Relaxed surfaces of LaAu2Al3 (P6/mmm)

Miller indices refer to the conventional cell with roughly a = 5.6 Å, c = 4.3 Å. A slab's termination, or an adsorbate's site, needn't be the most stable one. Unless it was free, the lattice is the bulk crystal's, which may come from another functional.

A (10-10) slab (9 Al, 6 Au and 3 La atoms), relaxed in r2SCAN with the first 6 atoms held:
18
Lattice="4.2801 0 0 0 5.6431 0 0 0 28.6722" pbc="T T F"
Au 0 2.822 12.707
Al 2.14 1.411 13.522
Al 2.14 4.232 13.522
Au 0 0 14.336
Al 2.14 0 15.965
La 0 2.822 15.965
Au 0 0 8.066
Al 2.14 1.376 8.68
Al 2.14 4.267 8.68
Au 0 2.822 9.128
Al 2.14 2.822 11.023
La 0 0 11.144
Au 0 0 17.567
Al 2.14 1.409 18.424
Al 2.14 4.235 18.424
Au 0 2.822 19.247
La 0 0 20.721
Al 2.14 2.822 20.839

A (10-10) slab (18 Al, 12 Au and 6 La atoms), relaxed in r2SCAN with the first 14 atoms held:
36
Lattice="4.2801 0 0 0 11.2863 0 0 0 30.3013" pbc="T T F"
Au 0 2.822 12.707
Au 0 8.465 12.707
Al 2.14 1.411 13.522
Al 2.14 4.232 13.522
Al 2.14 7.054 13.522
Al 2.14 9.875 13.522
Au 0 0 14.336
Au 0 5.643 14.336
Al 2.14 0 15.965
La 0 2.822 15.965
Al 2.14 5.643 15.965
La 0 8.465 15.965
Au 0 0 17.594
Au 0 5.643 17.594
Au 0 11.28 8.182
Al 2.14 1.422 8.667
Al 2.14 9.864 8.675
Al 2.14 4.297 8.775
Al 2.14 6.981 8.785
Au 0 2.903 9.106
Au 0 8.376 9.125
Al 2.14 2.799 11.042
La 0 5.639 11.044
Al 2.14 8.488 11.042
La 0 0.002 11.179
Al 2.14 7.057 18.421
Al 2.14 9.873 18.43
Al 2.14 1.376 18.509
Al 2.14 4.266 18.491
Au 0 2.823 19.114
Au 0 8.467 19.253
La 0 5.658 20.758
Al 2.14 8.462 20.835
La 0 11.271 20.761
Al 2.14 2.828 20.903
Au 0 2.812 22.269

A (11-21) slab (30 Al, 20 Au and 10 La atoms), relaxed in r2SCAN:
60
Lattice="7.0826 0 0 -0.6767 14.1491 0 0 0 27.4187" pbc="T T F"
Al 6.865 0.206 8.207
Au 6.4 11.874 8.913
Au 2.235 0.117 8.96
Al 0.879 2.459 8.956
Au 6.664 4.843 9.009
Al 4.349 6.042 8.988
Au 1.922 7.263 8.984
Al 0.594 9.524 8.993
Al 3.993 13.173 8.986
La 4.514 2.434 9.072
La 4.161 9.561 9.134
Al 2.055 4.785 9.937
Al 1.728 11.87 10.063
Al 3.518 0.029 11.335
Au 2.216 2.399 11.336
Al 6.881 3.55 11.325
Al 3.212 7.109 11.307
Al 6.55 10.609 11.309
Au 4.416 4.709 11.374
La 6.724 7.092 11.367
Au 1.902 9.489 11.385
Au 4.141 11.831 11.353
La 7.082 -0.001 11.508
Al 4.677 2.29 12.5
Al 4.34 9.375 12.509
Al 2.418 1.114 13.734
Au 0.016 2.296 13.731
La 2.248 4.609 13.709
Al 5.789 4.609 13.709
Au 4.48 6.922 13.687
Al 2.078 8.104 13.685
Au -0.293 9.345 13.687
La 1.91 11.683 13.709
Al 5.451 11.683 13.709
Au 4.112 14.022 13.732
Al -0.181 6.928 14.919
Al -0.52 13.991 14.909
La 4.497 9.218 15.911
Au 0.08 4.509 16.045
Au 1.918 13.878 16.034
Al 1.284 2.109 16.112
La 4.855 2.126 16.052
Al 4.698 5.668 16.094
Au 2.281 6.818 16.082
Al 0.978 9.189 16.083
Au -0.321 11.536 16.066
Al 4.352 12.758 16.11
Al 2.091 11.497 17.356
Al 2.441 4.432 17.482
La -0.018 6.783 18.347
La -0.342 13.806 18.284
Au 2.574 1.954 18.434
Al 0.147 3.176 18.431
Au 4.915 4.375 18.41
Al -0.173 10.194 18.433
Al 3.225 13.843 18.425
Al 3.617 6.758 18.463
Au 2.262 9.101 18.459
Au 4.502 11.493 18.506
Al 4.714 9.012 19.212

A (11-20) slab (15 Al, 10 Au and 5 La atoms), relaxed in r2SCAN:
30
Lattice="4.2801 0 0 0 9.7742 0 0 0 29.7478" pbc="T T F"
Al 2.14 2.349 8.035
Au 0 3.502 8.83
Al 2.14 4.907 9.246
La 0 0.204 9.337
Au 0 6.467 9.38
Al 2.14 7.419 10.495
Al 2.14 2.494 10.7
La 0 4.797 12.048
Al 2.14 9.735 12.024
Au 0 1.591 12.135
Au 0 8.106 12.064
Al 2.14 7.263 13.421
Al 2.14 2.415 13.453
Au 0 3.165 14.874
Al 2.14 4.847 14.874
Au 0 6.442 14.874
La 0 9.662 14.874
Al 2.14 2.415 16.295
Al 2.14 7.263 16.327
Au 0 1.591 17.613
La 0 4.797 17.7
Au 0 8.106 17.684
Al 2.14 9.735 17.724
Al 2.14 2.494 19.047
Al 2.14 7.419 19.253
La 0 0.204 20.411
Au 0 6.467 20.368
Al 2.14 4.907 20.501
Au 0 3.502 20.918
Al 2.14 2.349 21.713

A (20-21) slab (30 Al, 20 Au and 10 La atoms), relaxed in r2SCAN:
60
Lattice="10.2528 0 0 -3.106 10.8505 0 0 0 26.2503" pbc="T T F"
La 7.101 10.841 8.089
Au 3.536 3.931 8.63
Au 1.967 9.403 8.612
Al 6.885 0.51 8.877
Al 1.043 3.075 8.867
Al 6.032 3.14 8.913
Al 5.216 5.961 8.917
Al 4.547 8.633 8.879
Al -0.599 8.793 8.866
Au 8.628 2.568 9.084
Au 7.124 7.822 9.076
La 2.024 6.466 9.923
La 3.532 1.005 10.038
Au 7.196 5.002 10.39
Au 5.548 10.39 10.721
Al -0.59 4.225 10.92
Al -1.365 6.954 10.905
Al 0.227 1.532 10.992
Al -2.106 9.673 10.991
Al 2.998 9.668 11.016
Al 4.612 4.257 11.059
Au 1.981 3.569 11.379
Au 0.443 8.872 11.405
La 7.148 2.097 12.05
La 5.608 7.424 12.062
Au 0.439 6.001 12.712
Au 1.985 0.561 12.81
Al 3.78 2.565 13.122
Al 3.031 5.27 13.125
Al 8.157 5.27 13.125
Al 2.282 7.975 13.128
Al 1.478 10.695 13.125
Al 6.604 10.695 13.125
Au 4.076 9.979 13.44
Au 5.622 4.539 13.539
La 0.453 3.116 14.189
La -1.086 8.442 14.201
Au 5.619 1.668 14.846
Au 4.08 6.97 14.871
Al 3.063 0.871 15.234
Al 1.449 6.283 15.191
Al 8.167 0.867 15.26
Al 7.427 3.586 15.346
Al 6.651 6.315 15.331
Al 5.835 9.008 15.259
Au 0.513 0.15 15.529
Au -1.135 5.538 15.86
La 2.529 9.535 16.213
La 4.037 4.074 16.328
Au 9.19 2.718 17.175
Au 7.686 7.972 17.167
Al 0.845 4.579 17.333
Al 0.029 7.4 17.338
Al 6.66 1.747 17.385
Al 1.514 1.907 17.372
Al 5.019 7.465 17.384
Al -0.824 10.03 17.374
Au 4.094 1.136 17.638
Au 2.525 6.609 17.621
La 6.107 10.549 18.162

A (21-31) slab (42 Al, 28 Au and 14 La atoms), relaxed in r2SCAN:
84
Lattice="10.2528 0 0 -4.0409 13.5767 0 0 0 27.5116" pbc="T T F"
Al -0.408 2.62 7.95
Au 8.139 4.526 8.188
Au 6.176 11.374 8.341
Al 5.674 5.148 8.682
Al 3.613 11.859 8.683
La 6.704 1.619 8.828
Al 0.486 5.068 8.783
La 4.615 8.438 8.831
Al -1.563 11.829 8.827
Au 3.065 5.596 9.072
Au 1.014 12.365 9.08
Al 3.294 0.757 9.514
Au 1.654 2.799 9.49
Al 1.258 7.538 9.503
Au -0.454 9.61 9.716
Al 4.085 3.4 10.228
Al 2.067 10.162 10.224
Al 7.245 10.074 10.311
La -0.023 0.111 10.354
La -2.001 6.772 10.413
Al 9.224 3.415 10.47
Au 6.605 3.972 10.994
Au 4.631 10.787 10.998
Al 4.871 6 11.172
Al 2.859 12.782 11.171
Au 5.088 1.178 11.509
Au 3.062 7.947 11.518
Al 2.525 1.817 11.997
Al 0.525 8.538 12.014
Al 5.693 8.538 12.022
Al 7.678 1.758 12.089
La 1.542 5.105 12.065
La -0.435 11.945 12.059
Au -2 9.162 12.638
Au -0.008 2.34 12.67
Al 8.447 4.353 12.916
Al 6.45 11.137 12.886
Au 6.653 6.327 13.225
Au 4.658 13.112 13.211
La 3.117 10.318 13.739
Al 1.01 0.124 13.756
Al 6.137 0.124 13.756
La 5.115 3.508 13.772
Al -1.01 6.913 13.756
Al 4.116 6.913 13.756
Au 3.575 0.713 14.301
Au 1.58 7.498 14.286
Al 1.783 2.688 14.626
Al -0.215 9.472 14.596
Au -2.013 11.485 14.841
Au -0.02 4.663 14.874
La 6.69 8.72 15.447
Al 0.554 12.067 15.423
La 8.667 1.88 15.452
Al 2.539 5.287 15.49
Al 7.707 5.287 15.498
Al 5.708 12.008 15.515
Au 5.17 5.878 15.994
Au 3.145 12.647 16.003
Al 5.374 1.043 16.341
Al 3.361 7.825 16.339
Au 3.602 3.038 16.514
Au 1.628 9.853 16.518
Al -0.991 10.41 17.041
La -0.019 7.053 17.099
La 2.043 0.137 17.158
Al 0.987 3.751 17.201
Al 6.166 3.663 17.288
Al 4.147 10.425 17.284
Au 8.687 4.216 17.796
Al 6.974 6.287 18.008
Au 6.578 11.026 18.021
Al 4.938 13.068 17.997
Au 7.219 1.46 18.432
Au 5.167 8.229 18.439
Al -0.458 1.996 18.685
La 3.618 5.387 18.68
Al -2.506 8.757 18.728
La 1.529 12.206 18.683
Al 4.62 1.966 18.829
Al 2.559 8.677 18.83
Au 2.057 2.451 19.17
Au 0.094 9.3 19.324
Al -1.613 11.205 19.562

A (30-31) slab (21 Al, 14 Au and 7 La atoms), relaxed in r2SCAN with the first 13 atoms held:
42
Lattice="5.6431 0 0 2.8216 13.7387 0 0 0 26.2974" pbc="T T F"
Al 2.822 10 11.626
Au 5.643 2.841 12.387
Al 1.411 5.131 12.387
Al 4.232 5.131 12.387
Au 2.822 7.421 12.387
La 5.643 12 12.387
Al 5.643 0.262 13.149
La 2.822 2.262 13.91
Au 5.643 6.841 13.91
Al 4.232 9.131 13.91
Al 7.054 9.131 13.91
Au 2.822 11.421 13.91
Al 5.643 4.262 14.671
La 5.643 0.041 8.076
Al 2.821 1.897 8.561
Au 5.644 13.021 9.248
Al 4.239 10.778 9.319
Al 7.045 10.777 9.32
La 5.644 3.872 9.391
Au 2.822 8.56 9.374
Al 2.82 6.057 10.061
Au 2.823 3.469 10.761
Al 1.417 1.132 10.852
Al 4.226 1.132 10.852
La 5.643 8.01 10.862
Au 2.822 12.551 10.873
La 2.822 6.298 15.414
Au 5.642 10.832 15.369
Au 5.643 1.647 15.536
Al 4.23 13.156 15.474
Al 7.056 13.156 15.474
Al 5.644 8.234 16.157
La 2.821 10.248 16.904
Au 2.821 1.113 16.99
Al 1.446 3.375 16.953
Al 4.196 3.376 16.95
Al 5.644 12.274 17.667
Au 5.643 5.361 17.889
Au 2.822 5.286 18.254
Al 4.235 7.543 18.416
Al 7.052 7.542 18.416
Au 5.643 9.789 18.395

A (21-30) slab (18 Al, 12 Au and 6 La atoms), relaxed in r2SCAN with the first 13 atoms held:
36
Lattice="4.2801 0 0 0 14.9303 0 0 0 27.6465" pbc="T T F"
Au 0 2.133 12.13
Al 2.14 0.533 12.438
Al 2.14 7.998 12.438
Au 0 13.864 12.746
Al 2.14 3.199 13.361
La 0 10.665 13.361
Au 0 7.465 13.977
Al 2.14 5.865 14.285
Al 2.14 13.331 14.285
Au 0 4.266 14.593
La 0 1.066 15.209
Al 2.14 8.532 15.209
Au 0 12.797 15.824
Al 2.14 2.075 8.047
Au 0 3.339 8.651
Au 0 6.348 8.739
Al 2.14 4.834 8.773
La 0 0.177 9.691
Al 2.14 7.449 9.735
Au 0 11.756 10.392
Al 2.14 2.776 10.629
Au 0 8.709 10.602
Al 2.14 10.208 10.666
Al 2.14 12.893 11.329
La 0 5.317 11.589
Al 2.14 11.222 16.106
Al 2.14 3.883 16.275
Au 0 9.634 16.496
La 0 6.486 17.008
Al 2.14 13.977 16.977
Au 0 3.149 17.55
Al 2.14 1.654 17.945
Al 2.14 9.126 17.953
Au 0 0.268 18.555
La 0 11.927 18.758
Al 2.14 14.253 19.638
